Relaxed structures from a DFT study of Ru on Zn's site in ZnO (P63mc)

They can include metastable forms and reference structures, such as a clean host or a free molecule. Learned potentials proposed many of the starting structures, and made any amorphous part.

A periodic cell (O150RuZn149, charge +2), relaxed in HSEsol:
300
Lattice="16.0773 0 0 -8.0386 13.9233 0 0 0 15.5023" pbc="T T T"
Zn 6.45 1.869 -0.001
Zn 12.84 1.869 -0.001
Zn 1.606 4.657 0.007
Zn 9.645 7.402 -0.001
Zn -1.596 10.203 0.007
Zn 4.808 10.203 0.007
Zn -0.085 1.919 0.075
Zn 3.298 1.919 0.075
Zn -4.812 10.107 0.075
Zn 8.025 10.107 0.075
Zn -3.121 13.037 0.075
Zn 6.333 13.037 0.075
O -6.432 12.995 1.755
O -0.004 1.853 2.001
O 3.217 1.853 2.001
O 6.427 1.855 1.958
O 9.645 1.855 1.954
O 12.863 1.855 1.958
O -1.605 4.638 1.959
O 1.606 4.638 1.965
O 4.818 4.638 1.959
O 8.036 4.642 1.954
O 11.254 4.642 1.954
O -3.218 7.431 1.959
O -0.002 7.425 1.958
O 3.215 7.425 1.958
O 6.43 7.431 1.959
O 9.645 7.429 1.958
O -4.829 10.21 2.001
O -1.612 10.212 1.965
O 1.606 10.212 1.958
O 4.825 10.212 1.965
O 8.042 10.21 2.001
O -3.219 13 2.001
O -0.007 12.993 1.959
O 3.219 12.993 1.959
O 6.432 13 2.001
Zn 1.606 0.9 2.567
Zn 4.841 0.939 2.624
Zn 8.041 0.929 2.582
Zn 11.249 0.929 2.582
Zn 14.449 0.939 2.625
Zn 0 3.73 2.607
Zn 3.213 3.73 2.607
Zn 6.432 3.717 2.582
Zn 9.645 3.713 2.576
Zn 12.858 3.717 2.582
Zn -1.609 6.498 2.582
Zn 1.606 6.503 2.583
Zn 4.821 6.498 2.582
Zn 8.035 6.494 2.582
Zn 11.255 6.494 2.582
Zn -3.202 9.275 2.607
Zn 0.003 9.28 2.583
Zn 3.21 9.28 2.583
Zn 6.414 9.275 2.607
Zn 9.645 9.261 2.625
Zn -4.849 12.081 2.567
Zn -1.595 12.057 2.607
Zn 1.606 12.066 2.582
Zn 4.808 12.057 2.607
Zn 8.062 12.081 2.567
O 1.606 0.902 4.536
O 8.036 0.928 4.543
O 11.254 0.928 4.543
O 6.429 3.712 4.543
O 9.645 3.713 4.538
O 12.861 3.712 4.543
O -1.61 6.497 4.543
O 1.606 6.498 4.544
O 4.823 6.497 4.543
O 8.037 6.499 4.543
O 11.253 6.499 4.543
O -0.001 9.282 4.544
O 3.214 9.282 4.544
O -4.847 12.08 4.536
O 1.606 12.068 4.543
O 8.06 12.08 4.536
O 4.824 0.929 4.573
O 14.466 0.929 4.573
O 0.001 3.713 4.561
O 3.211 3.713 4.561
O -3.215 9.285 4.561
O 6.428 9.285 4.561
O 9.645 9.28 4.573
O -1.61 12.065 4.561
O 4.823 12.065 4.561
Zn 0.003 1.858 5.162
Zn 3.21 1.858 5.162
Zn 6.441 1.863 5.175
Zn 9.645 1.859 5.161
Zn 12.849 1.863 5.175
Zn -1.614 4.644 5.168
Zn 4.827 4.644 5.168
Zn 8.039 4.64 5.161
Zn 11.251 4.64 5.161
Zn 1.606 4.651 5.177
Zn -3.217 7.42 5.168
Zn -0.002 7.426 5.163
Zn 3.214 7.426 5.163
Zn 6.43 7.42 5.168
Zn 9.645 7.413 5.175
Zn -4.821 10.214 5.162
Zn -1.601 10.206 5.177
Zn 1.606 10.211 5.163
Zn 4.813 10.206 5.177
Zn 8.034 10.214 5.162
Zn -6.432 12.995 5.227
Zn -3.218 12.991 5.162
Zn 0.004 12.998 5.168
Zn 3.209 12.998 5.168
Zn 6.43 12.991 5.162
O -0.005 1.861 7.133
O 3.218 1.861 7.133
O 6.434 1.859 7.137
O 9.645 1.858 7.125
O 12.856 1.859 7.137
O -1.613 4.642 7.132
O 1.606 4.642 7.139
O 4.826 4.642 7.132
O 8.038 4.641 7.125
O 11.252 4.641 7.125
O -3.218 7.422 7.132
O -0.002 7.426 7.127
O 3.214 7.426 7.127
O 6.431 7.422 7.132
O 9.645 7.421 7.137
O -4.822 10.205 7.133
O -1.608 10.21 7.139
O 1.606 10.211 7.127
O 4.821 10.21 7.139
O 8.035 10.205 7.133
O -3.211 12.996 7.133
O 0.002 12.998 7.132
O 3.211 12.998 7.132
O 6.424 12.996 7.133
O -6.432 12.995 7.223
Zn 4.832 0.934 7.742
Zn 8.044 0.931 7.749
Zn 11.246 0.931 7.749
Zn 14.458 0.934 7.742
Zn 1.606 0.982 7.732
Zn -0.007 3.727 7.746
Zn 3.22 3.727 7.746
Zn 6.435 3.717 7.749
Zn 9.645 3.713 7.743
Zn 12.855 3.717 7.749
Zn -1.607 6.499 7.746
Zn 1.606 6.504 7.747
Zn 4.82 6.499 7.746
Zn 8.036 6.491 7.749
Zn 11.254 6.491 7.749
Zn -3.207 9.27 7.746
Zn 0.004 9.279 7.747
Zn 3.209 9.279 7.747
Zn 6.42 9.27 7.746
Zn 9.645 9.271 7.742
Zn -4.778 12.04 7.732
Zn 7.991 12.04 7.732
Zn -1.594 12.065 7.746
Zn 1.606 12.064 7.746
Zn 4.807 12.065 7.746
O 1.606 0.947 9.748
O 4.821 0.928 9.715
O 8.038 0.927 9.715
O 11.252 0.927 9.715
O 14.469 0.928 9.715
O -0.001 3.717 9.716
O 3.214 3.717 9.716
O 6.429 3.714 9.715
O 9.645 3.713 9.71
O 12.861 3.714 9.715
O -1.607 6.499 9.712
O 1.606 6.499 9.713
O 4.819 6.499 9.712
O 8.036 6.498 9.715
O 11.254 6.498 9.715
O -3.213 9.28 9.716
O 0 9.282 9.713
O 3.213 9.282 9.713
O 6.426 9.28 9.716
O 9.645 9.283 9.715
O -4.808 12.058 9.748
O -1.606 12.065 9.716
O 1.606 12.064 9.712
O 4.818 12.065 9.716
O 8.021 12.058 9.748
Zn -6.432 12.995 9.933
Zn -0.03 1.88 10.331
Zn 3.243 1.88 10.331
Zn 6.44 1.862 10.327
Zn 9.645 1.86 10.327
Zn 12.85 1.862 10.327
Zn -1.614 4.648 10.326
Zn 4.827 4.648 10.326
Zn 8.04 4.64 10.327
Zn 11.25 4.64 10.327
Zn 1.606 4.651 10.327
Zn -3.213 7.418 10.326
Zn 0 7.427 10.327
Zn 3.212 7.427 10.327
Zn 6.426 7.418 10.326
Zn 9.645 7.414 10.327
Zn -4.818 10.174 10.331
Zn -1.601 10.206 10.327
Zn 1.606 10.209 10.327
Zn 4.814 10.206 10.327
Zn 8.031 10.174 10.331
Zn -3.182 13.008 10.331
Zn 0.007 12.996 10.326
Zn 3.205 12.996 10.326
Zn 6.395 13.008 10.331
O -0.008 1.857 12.307
O 3.221 1.857 12.307
O 6.428 1.856 12.298
O 9.645 1.858 12.294
O 12.862 1.856 12.298
O -1.612 4.641 12.295
O 1.606 4.637 12.298
O 4.824 4.641 12.295
O 8.039 4.64 12.294
O 11.251 4.64 12.294
O -3.218 7.424 12.295
O -0.002 7.426 12.294
O 3.215 7.426 12.294
O 6.431 7.424 12.295
O 9.645 7.427 12.298
O -4.827 10.204 12.307
O -1.613 10.213 12.298
O 1.606 10.211 12.294
O 4.825 10.213 12.298
O 8.04 10.204 12.307
O -3.213 13.001 12.307
O 0 12.998 12.295
O 3.213 12.998 12.295
O 6.425 13.001 12.307
Zn 4.838 0.938 12.922
Zn 8.043 0.931 12.909
Zn 11.247 0.931 12.909
Zn 14.452 0.938 12.922
Zn 1.606 1.016 12.88
Zn -0.008 3.736 12.911
Zn 3.221 3.736 12.911
Zn 6.435 3.717 12.909
Zn 9.645 3.713 12.911
Zn 12.855 3.717 12.909
Zn -1.607 6.499 12.907
Zn 1.606 6.503 12.908
Zn 4.82 6.499 12.907
Zn 8.036 6.491 12.909
Zn 11.254 6.491 12.909
Zn -3.2 9.265 12.911
Zn 0.003 9.28 12.908
Zn 3.21 9.28 12.908
Zn 6.413 9.265 12.911
Zn 9.645 9.263 12.922
Zn -4.749 12.023 12.88
Zn 7.962 12.023 12.88
Zn -1.586 12.061 12.911
Zn 1.606 12.064 12.907
Zn 4.799 12.061 12.911
O -6.432 12.995 13.08
O 4.809 0.921 14.893
O 8.034 0.922 14.876
O 11.256 0.922 14.876
O 14.481 0.921 14.893
O 0.006 3.705 14.881
O 3.206 3.705 14.881
O 6.422 3.713 14.876
O 9.645 3.713 14.877
O 12.868 3.713 14.876
O -1.605 6.5 14.874
O 1.606 6.496 14.874
O 4.817 6.5 14.874
O 8.033 6.504 14.876
O 11.257 6.504 14.876
O -3.22 9.293 14.881
O -0.003 9.283 14.874
O 3.215 9.283 14.874
O 6.432 9.293 14.881
O 9.645 9.297 14.893
O -1.62 12.064 14.881
O 1.606 12.062 14.874
O 4.832 12.064 14.881
O 1.606 0.922 14.974
O -4.83 12.07 14.974
O 8.043 12.07 14.975
Ru -6.432 12.995 15.18
Zn 9.645 1.857 15.494
Zn 8.037 4.641 15.494
Zn 11.253 4.641 15.494
Zn -1.613 4.654 15.5
Zn 4.826 4.654 15.5
Zn -3.208 7.416 15.5
Zn 0.003 7.428 15.498
Zn 3.21 7.428 15.498
Zn 6.421 7.416 15.5
Zn 1.606 10.206 15.498
Zn 0.012 12.992 15.5
Zn 3.201 12.992 15.5

A periodic cell (O150RuZn149, charge +1, net moment 5 μB), relaxed in HSEsol:
300
Lattice="16.0773 0 0 -8.0386 13.9233 0 0 0 15.5023" pbc="T T T"
Zn -0.045 1.907 0.01
Zn 3.26 1.907 0.01
Zn -4.802 10.146 0.01
Zn 8.017 10.146 0.01
Zn -3.15 13.009 0.01
Zn 6.364 13.009 0.01
O 0.004 1.851 1.964
O 3.211 1.851 1.964
O 6.425 1.854 1.96
O 9.646 1.856 1.958
O 12.866 1.854 1.96
O -1.609 4.639 1.96
O 1.607 4.636 1.962
O 4.823 4.639 1.96
O 8.038 4.641 1.958
O 11.253 4.641 1.958
O -3.218 7.427 1.96
O -0.002 7.425 1.959
O 3.216 7.425 1.959
O 6.432 7.427 1.96
O 9.646 7.432 1.96
O -4.827 10.217 1.964
O -1.612 10.213 1.962
O 1.607 10.212 1.959
O 4.827 10.213 1.962
O 8.041 10.217 1.964
O -6.432 12.995 2.032
O -3.223 12.994 1.964
O -0.002 12.996 1.96
O 3.216 12.996 1.96
O 6.437 12.994 1.964
Zn 4.828 0.931 2.597
Zn 8.04 0.93 2.581
Zn 11.252 0.93 2.581
Zn 14.464 0.931 2.597
Zn 1.607 0.98 2.64
Zn -0.004 3.722 2.589
Zn 3.218 3.722 2.589
Zn 6.433 3.713 2.581
Zn 9.646 3.713 2.579
Zn 12.858 3.713 2.581
Zn -1.608 6.498 2.581
Zn 1.607 6.499 2.579
Zn 4.822 6.498 2.581
Zn 8.039 6.495 2.581
Zn 11.252 6.495 2.581
Zn -3.21 9.275 2.589
Zn 0.001 9.281 2.579
Zn 3.213 9.281 2.579
Zn 6.424 9.275 2.589
Zn 9.646 9.276 2.597
Zn -4.779 12.041 2.64
Zn 7.993 12.041 2.64
Zn -1.599 12.065 2.589
Zn 1.607 12.067 2.581
Zn 4.813 12.065 2.589
O 8.037 0.928 4.543
O 11.255 0.928 4.543
O 0 3.708 4.549
O 3.214 3.708 4.549
O 6.429 3.712 4.543
O 9.646 3.713 4.542
O 12.862 3.712 4.543
O -1.609 6.497 4.543
O 1.607 6.496 4.542
O 4.823 6.497 4.543
O 8.038 6.499 4.543
O 11.253 6.499 4.543
O -3.22 9.285 4.549
O -0.002 9.283 4.542
O 3.216 9.283 4.542
O 6.434 9.285 4.549
O -1.613 12.069 4.549
O 1.607 12.067 4.543
O 4.827 12.069 4.549
O 1.607 0.928 4.578
O 4.819 0.926 4.555
O 14.473 0.926 4.555
O 9.646 9.287 4.555
O -4.824 12.067 4.578
O 8.038 12.067 4.578
Zn -0.008 1.862 5.191
Zn 3.222 1.862 5.191
Zn 6.434 1.859 5.167
Zn 9.646 1.857 5.162
Zn 12.858 1.859 5.167
Zn -1.61 4.642 5.165
Zn 1.607 4.643 5.167
Zn 4.825 4.642 5.165
Zn 8.039 4.641 5.162
Zn 11.253 4.641 5.162
Zn -3.216 7.423 5.165
Zn 0 7.426 5.162
Zn 3.214 7.426 5.162
Zn 6.43 7.423 5.165
Zn 9.646 7.422 5.167
Zn -4.823 10.201 5.191
Zn -1.607 10.209 5.167
Zn 1.607 10.21 5.162
Zn 4.821 10.209 5.167
Zn 8.037 10.201 5.191
Zn -6.432 12.995 5.202
Zn -3.208 12.999 5.191
Zn 0.001 12.996 5.165
Zn 3.213 12.996 5.165
Zn 6.422 12.999 5.191
O 6.43 1.857 7.13
O 9.646 1.857 7.126
O 12.861 1.857 7.13
O -1.609 4.641 7.128
O 1.607 4.641 7.13
O 4.823 4.641 7.128
O 8.038 4.641 7.126
O 11.253 4.641 7.126
O -3.217 7.426 7.128
O -0.001 7.426 7.125
O 3.215 7.426 7.125
O 6.431 7.426 7.128
O 9.646 7.426 7.13
O -1.608 10.21 7.13
O 1.607 10.211 7.125
O 4.822 10.21 7.13
O -0.001 12.996 7.128
O 3.215 12.996 7.128
O 0 1.856 7.15
O 3.214 1.856 7.15
O -4.824 10.212 7.15
O 8.038 10.212 7.15
O -6.432 12.995 7.162
O -3.217 12.995 7.15
O 6.431 12.995 7.15
Zn 8.04 0.929 7.746
Zn 11.251 0.929 7.746
Zn 6.432 3.714 7.746
Zn 9.646 3.713 7.744
Zn 12.859 3.714 7.746
Zn -1.608 6.498 7.744
Zn 1.607 6.5 7.744
Zn 4.822 6.498 7.744
Zn 8.038 6.495 7.746
Zn 11.254 6.495 7.746
Zn 0.002 9.281 7.744
Zn 3.212 9.281 7.744
Zn 1.607 12.066 7.744
Zn 1.607 0.931 7.772
Zn 4.829 0.932 7.757
Zn 14.463 0.932 7.757
Zn -0.001 3.72 7.751
Zn 3.216 3.72 7.751
Zn -3.21 9.278 7.751
Zn 6.424 9.278 7.751
Zn 9.646 9.275 7.757
Zn -4.821 12.065 7.772
Zn -1.602 12.064 7.751
Zn 4.816 12.064 7.751
Zn 8.035 12.065 7.772
O 1.607 0.929 9.744
O 4.827 0.931 9.722
O 8.039 0.929 9.711
O 11.252 0.929 9.711
O 14.464 0.931 9.722
O -0.001 3.718 9.716
O 3.215 3.718 9.716
O 6.431 3.714 9.711
O 9.646 3.713 9.71
O 12.86 3.714 9.711
O -1.607 6.498 9.709
O 1.607 6.499 9.709
O 4.821 6.498 9.709
O 8.038 6.497 9.711
O 11.254 6.497 9.711
O -3.212 9.279 9.716
O 0.001 9.281 9.709
O 3.213 9.281 9.709
O 6.426 9.279 9.716
O 9.646 9.277 9.722
O -4.823 12.067 9.744
O -1.604 12.065 9.716
O 1.607 12.066 9.709
O 4.818 12.065 9.716
O 8.038 12.067 9.744
Zn -0.011 1.867 10.326
Zn 3.225 1.867 10.326
Zn 6.439 1.861 10.331
Zn 9.646 1.858 10.328
Zn 12.853 1.861 10.331
Zn -1.613 4.645 10.327
Zn 1.607 4.648 10.329
Zn 4.827 4.645 10.327
Zn 8.04 4.64 10.328
Zn 11.252 4.64 10.328
Zn -3.215 7.42 10.327
Zn 0 7.426 10.326
Zn 3.214 7.426 10.326
Zn 6.429 7.42 10.327
Zn 9.646 7.416 10.331
Zn -4.82 10.196 10.326
Zn -1.603 10.207 10.329
Zn 1.607 10.21 10.326
Zn 4.817 10.207 10.329
Zn 8.034 10.196 10.326
Zn -6.432 12.995 10.343
Zn -3.202 12.999 10.326
Zn 0.005 12.997 10.327
Zn 3.209 12.997 10.327
Zn 6.416 12.999 10.326
O -0.012 1.865 12.299
O 3.226 1.865 12.299
O 6.435 1.859 12.299
O 9.646 1.858 12.294
O 12.857 1.859 12.299
O -1.613 4.643 12.294
O 1.607 4.643 12.296
O 4.827 4.643 12.294
O 8.039 4.64 12.294
O 11.252 4.64 12.294
O -3.217 7.421 12.294
O -0.001 7.426 12.292
O 3.215 7.426 12.292
O 6.431 7.421 12.294
O 9.646 7.421 12.299
O -4.822 10.197 12.299
O -1.607 10.21 12.296
O 1.607 10.21 12.292
O 4.821 10.21 12.296
O 8.036 10.197 12.299
O -6.432 12.995 12.342
O -3.203 13 12.299
O 0.003 12.998 12.294
O 3.211 12.998 12.294
O 6.418 13 12.299
Zn 4.834 0.935 12.91
Zn 8.043 0.929 12.912
Zn 11.249 0.929 12.912
Zn 14.458 0.935 12.91
Zn 1.607 0.962 12.85
Zn -0.005 3.729 12.908
Zn 3.219 3.729 12.908
Zn 6.433 3.717 12.912
Zn 9.646 3.713 12.911
Zn 12.858 3.717 12.912
Zn -1.606 6.499 12.909
Zn 1.607 6.502 12.91
Zn 4.82 6.499 12.909
Zn 8.036 6.493 12.912
Zn 11.255 6.493 12.912
Zn -3.204 9.271 12.908
Zn 0.003 9.28 12.91
Zn 3.211 9.28 12.91
Zn 6.418 9.271 12.908
Zn 9.646 9.269 12.91
Zn -4.794 12.05 12.85
Zn 8.009 12.05 12.85
Zn -1.593 12.062 12.908
Zn 1.607 12.064 12.909
Zn 4.807 12.062 12.908
O 4.818 0.925 14.883
O 8.037 0.927 14.879
O 11.254 0.927 14.879
O 14.474 0.925 14.883
O 1.607 0.999 14.86
O -0.003 3.73 14.876
O 3.217 3.73 14.876
O 6.429 3.713 14.879
O 9.646 3.713 14.877
O 12.863 3.713 14.879
O -1.605 6.5 14.875
O 1.607 6.501 14.876
O 4.819 6.5 14.875
O 8.037 6.499 14.879
O 11.254 6.499 14.879
O -3.202 9.272 14.876
O 0.003 9.28 14.876
O 3.212 9.28 14.876
O 6.416 9.272 14.876
O 9.646 9.288 14.883
O -4.762 12.031 14.86
O 7.977 12.031 14.86
O -1.592 12.06 14.876
O 1.607 12.063 14.875
O 4.806 12.06 14.876
Zn 6.441 1.862 15.498
Zn 9.646 1.859 15.496
Zn 12.851 1.862 15.498
Zn 8.04 4.64 15.496
Zn 11.252 4.64 15.496
Zn -1.617 4.653 15.499
Zn 1.607 4.655 15.501
Zn 4.831 4.653 15.499
Zn -3.21 7.413 15.499
Zn 0.001 7.427 15.497
Zn 3.213 7.427 15.497
Zn 6.424 7.413 15.499
Zn 9.646 7.414 15.498
Zn -1.597 10.204 15.501
Zn 1.607 10.208 15.497
Zn 4.811 10.204 15.501
Ru -6.432 12.995 15.498
Zn 0.013 12.996 15.499
Zn 3.201 12.996 15.499

A periodic cell (O150RuZn149, net moment 4 μB), relaxed in HSEsol:
300
Lattice="16.0773 0 0 -8.0386 13.9233 0 0 0 15.5023" pbc="T T T"
O 3.284 1.897 1.93
O -0.163 2.003 1.906
O -6.386 12.781 1.906
O 6.438 1.853 1.961
O 9.637 1.858 1.96
O 12.827 1.864 1.959
O 4.824 4.65 1.961
O 8.032 4.638 1.961
O 11.244 4.642 1.961
O -1.638 4.682 1.958
O 1.611 4.657 1.962
O -3.221 7.423 1.958
O 0.003 7.433 1.964
O 3.22 7.435 1.962
O 6.427 7.418 1.96
O 9.642 7.417 1.961
O -4.804 10.164 1.958
O -1.6 10.21 1.964
O 1.614 10.214 1.961
O 4.827 10.216 1.963
O 8.028 10.177 1.959
O -3.201 12.991 1.962
O 0.01 12.995 1.962
O 3.221 12.997 1.963
O 6.443 13.003 1.961
Ru 1.445 0.835 2.458
Zn 4.828 0.927 2.587
Zn 8.037 0.927 2.583
Zn 11.234 0.928 2.584
Zn 14.419 0.934 2.588
Zn 3.216 3.719 2.587
Zn 6.423 3.709 2.577
Zn 9.639 3.713 2.579
Zn 12.855 3.72 2.578
Zn -0.023 3.807 2.603
Zn -1.612 6.524 2.587
Zn 1.615 6.513 2.583
Zn 4.821 6.497 2.583
Zn 8.035 6.492 2.579
Zn 11.251 6.496 2.579
Zn -3.195 9.266 2.587
Zn 0.009 9.288 2.582
Zn 3.22 9.289 2.582
Zn 6.421 9.266 2.584
Zn 9.649 9.273 2.578
Zn -4.753 12.001 2.603
Zn 8.018 12.021 2.588
Zn -1.592 12.066 2.583
Zn 1.615 12.068 2.582
Zn 4.828 12.07 2.579
O 8.039 0.927 4.548
O 11.251 0.929 4.549
O 14.463 0.934 4.548
O 6.429 3.712 4.544
O 9.644 3.713 4.545
O 12.861 3.716 4.545
O 1.609 6.501 4.548
O 4.822 6.499 4.548
O 8.037 6.497 4.545
O 11.254 6.498 4.545
O 0.004 9.285 4.547
O 3.218 9.286 4.546
O 6.43 9.28 4.549
O 9.648 9.28 4.545
O -1.605 12.067 4.548
O 1.612 12.068 4.546
O 4.83 12.071 4.544
O 8.04 12.059 4.548
O 1.603 0.926 4.649
O 4.826 0.926 4.551
O -0.004 3.724 4.559
O 3.214 3.717 4.551
O -1.607 6.504 4.552
O -3.21 9.281 4.552
O -4.816 12.058 4.559
Zn -0.011 1.866 5.183
Zn 3.218 1.858 5.166
Zn 6.431 1.857 5.165
Zn 9.643 1.858 5.167
Zn 12.854 1.862 5.169
Zn -1.617 4.649 5.174
Zn 1.611 4.645 5.173
Zn 4.823 4.642 5.165
Zn 8.036 4.64 5.162
Zn 11.25 4.642 5.163
Zn -3.218 7.425 5.17
Zn 0.003 7.43 5.167
Zn 3.217 7.43 5.166
Zn 6.43 7.423 5.167
Zn 9.645 7.423 5.163
Zn -4.821 10.2 5.174
Zn -1.603 10.212 5.167
Zn 1.611 10.213 5.166
Zn 4.826 10.214 5.165
Zn 8.039 10.202 5.169
Zn -6.429 12.981 5.183
Zn -3.211 12.997 5.173
Zn 0.004 12.995 5.166
Zn 3.22 12.996 5.165
Zn 6.438 13 5.167
O -0.009 1.863 7.149
O 3.222 1.861 7.141
O 6.433 1.856 7.131
O 9.646 1.857 7.131
O 12.859 1.858 7.132
O -1.611 4.645 7.136
O 1.607 4.645 7.137
O 4.824 4.643 7.131
O 8.038 4.641 7.128
O 11.252 4.642 7.128
O -3.217 7.425 7.133
O 0.001 7.429 7.132
O 3.216 7.429 7.13
O 6.431 7.425 7.131
O 9.645 7.424 7.128
O -4.822 10.206 7.136
O -1.605 10.21 7.132
O 1.61 10.212 7.131
O 4.824 10.212 7.129
O 8.038 10.208 7.132
O -6.43 12.984 7.149
O -3.213 12.994 7.137
O 0.003 12.995 7.13
O 3.217 12.996 7.129
O 6.433 12.997 7.131
Zn 1.608 0.929 7.736
Zn 8.039 0.928 7.748
Zn 11.251 0.928 7.749
Zn 6.43 3.713 7.747
Zn 9.644 3.714 7.748
Zn 12.858 3.715 7.749
Zn 1.609 6.502 7.749
Zn 4.823 6.498 7.748
Zn 8.038 6.496 7.748
Zn 11.252 6.497 7.748
Zn 3.217 9.284 7.749
Zn 6.429 9.281 7.749
Zn 9.646 9.279 7.749
Zn -1.603 12.066 7.749
Zn 1.61 12.068 7.749
Zn 4.824 12.068 7.747
Zn 4.825 0.929 7.751
Zn 14.465 0.929 7.755
Zn -0.002 3.719 7.756
Zn 3.217 3.714 7.751
Zn -1.607 6.502 7.75
Zn -3.212 9.281 7.751
Zn 0.003 9.284 7.75
Zn -4.819 12.063 7.756
Zn 8.036 12.063 7.755
O 1.606 0.928 9.71
O 4.824 0.929 9.717
O 8.038 0.928 9.713
O 11.252 0.928 9.713
O 14.466 0.929 9.72
O -0.002 3.716 9.721
O 3.216 3.714 9.716
O 6.431 3.713 9.711
O 9.645 3.713 9.712
O 12.858 3.715 9.713
O -1.607 6.501 9.714
O 1.608 6.502 9.713
O 4.822 6.498 9.713
O 8.038 6.497 9.712
O 11.253 6.497 9.713
O -3.213 9.282 9.714
O 0.002 9.284 9.714
O 3.216 9.284 9.714
O 6.429 9.281 9.713
O 9.646 9.279 9.713
O -4.822 12.064 9.721
O -1.604 12.066 9.713
O 1.609 12.067 9.714
O 4.821 12.066 9.712
O 8.037 12.064 9.72
Zn 0.001 1.857 10.329
Zn 3.213 1.855 10.328
Zn 6.431 1.858 10.33
Zn 9.644 1.857 10.331
Zn 12.857 1.859 10.33
Zn -1.613 4.644 10.328
Zn 1.609 4.646 10.327
Zn 4.824 4.642 10.33
Zn 8.037 4.641 10.332
Zn 11.251 4.642 10.332
Zn -3.217 7.425 10.331
Zn 0.001 7.428 10.333
Zn 3.216 7.428 10.333
Zn 6.43 7.424 10.331
Zn 9.645 7.423 10.332
Zn -4.823 10.205 10.328
Zn -1.606 10.211 10.333
Zn 1.609 10.212 10.333
Zn 4.823 10.211 10.332
Zn 8.038 10.206 10.33
Zn -6.431 12.996 10.329
Zn -3.211 12.995 10.327
Zn 0.002 12.996 10.333
Zn 3.216 12.996 10.332
Zn 6.428 12.994 10.329
O -0.002 1.858 12.299
O 3.211 1.854 12.296
O 6.431 1.858 12.294
O 9.643 1.857 12.296
O 12.855 1.86 12.294
O -1.615 4.646 12.292
O 1.609 4.648 12.29
O 4.824 4.641 12.294
O 8.036 4.64 12.296
O 11.25 4.641 12.297
O -3.218 7.425 12.295
O 0 7.428 12.297
O 3.216 7.428 12.297
O 6.43 7.423 12.296
O 9.644 7.423 12.297
O -4.823 10.202 12.292
O -1.606 10.211 12.297
O 1.609 10.212 12.298
O 4.824 10.211 12.297
O 8.038 10.203 12.294
O -6.431 12.993 12.299
O -3.209 12.993 12.29
O 0.002 12.995 12.297
O 3.216 12.996 12.297
O 6.427 12.993 12.293
Zn 1.605 0.927 12.913
Zn 4.824 0.926 12.906
Zn 8.036 0.929 12.915
Zn 11.25 0.929 12.914
Zn 14.461 0.927 12.901
Zn -0.002 3.725 12.896
Zn 3.213 3.715 12.906
Zn 6.429 3.712 12.916
Zn 9.643 3.713 12.915
Zn 12.859 3.716 12.915
Zn -1.608 6.501 12.913
Zn 1.608 6.501 12.916
Zn 4.822 6.496 12.915
Zn 8.037 6.496 12.915
Zn 11.253 6.497 12.915
Zn -3.213 9.281 12.913
Zn 0.001 9.284 12.917
Zn 3.216 9.283 12.916
Zn 6.429 9.279 12.914
Zn 9.647 9.279 12.915
Zn -4.814 12.06 12.896
Zn -1.605 12.066 12.916
Zn 1.609 12.068 12.916
Zn 4.821 12.066 12.917
Zn 8.033 12.061 12.901
O 1.594 0.921 14.892
O 4.824 0.92 14.868
O 8.035 0.928 14.879
O 11.247 0.929 14.878
O 14.453 0.925 14.866
O -0.003 3.738 14.859
O 3.209 3.718 14.868
O 6.425 3.71 14.881
O 9.643 3.713 14.88
O 12.86 3.716 14.88
O -1.607 6.505 14.876
O 1.609 6.504 14.881
O 4.82 6.495 14.879
O 8.037 6.495 14.88
O 11.253 6.497 14.879
O -3.209 9.28 14.876
O 0.003 9.285 14.881
O 3.218 9.285 14.881
O 6.427 9.277 14.878
O 9.647 9.28 14.88
O -4.803 12.052 14.859
O -1.602 12.065 14.881
O 1.61 12.068 14.881
O 4.824 12.068 14.883
O 8.027 12.055 14.866
Zn -0.029 1.882 15.445
Zn -6.423 12.958 15.445
Zn 3.223 1.861 15.485
Zn 6.425 1.853 15.5
Zn 9.64 1.857 15.498
Zn 12.852 1.86 15.497
Zn 1.608 4.647 15.497
Zn 4.817 4.638 15.5
Zn 8.033 4.638 15.499
Zn 11.25 4.641 15.499
Zn -1.613 4.651 15.497
Zn -3.217 7.425 15.496
Zn 0 7.429 15.499
Zn 3.218 7.428 15.498
Zn 6.428 7.421 15.498
Zn 9.644 7.423 15.499
Zn -4.818 10.202 15.497
Zn -1.606 10.21 15.499
Zn 1.61 10.212 15.498
Zn 4.825 10.211 15.499
Zn 8.036 10.201 15.497
Zn -3.211 12.993 15.497
Zn 0.003 12.996 15.498
Zn 3.216 12.998 15.499
Zn 6.433 12.997 15.493
